Relaxed point defects in ThPt2Si2 (P4/nmm)

Each is one defect in a periodic cell, named by the atoms that it adds and removes. Nearby atoms may have rearranged, and its site needn't be the most stable one. Unless it was free, the lattice is the bulk crystal's, which may come from another functional.

One interstitial H atom (HPt8Si8Th4), relaxed in r2SCAN with the lattice free:
21
Lattice="-4.2957 -4.2963 -0.0012 -8.5915 0 -0.0025 21.4764 0 -9.7882" pbc="T T T"
Pt 14.002 -1.049 -9.783
Pt 11.875 -3.178 -9.676
Pt 16.17 -3.217 -9.675
Si 16.055 -1.049 -8.467
Si 11.939 -1.049 -8.444
H 9.951 -1.049 -8.14
Th 5.416 -3.188 -7.253
Th 9.711 -3.207 -7.252
Pt 7.568 -1.049 -6.013
Pt 11.877 -1.049 -5.986
Si -1.025 -3.193 -4.842
Si 3.271 -3.202 -4.841
Si 1.123 -1.049 -4.838
Si 5.428 -1.049 -4.826
Pt -3.172 -3.198 -3.679
Pt 1.124 -3.197 -3.678
Th -1.027 -1.049 -2.415
Th 3.276 -1.049 -2.41
Si -7.461 -3.172 -1.236
Si -3.165 -3.223 -1.235
Pt -3.244 -1.049 -0.079
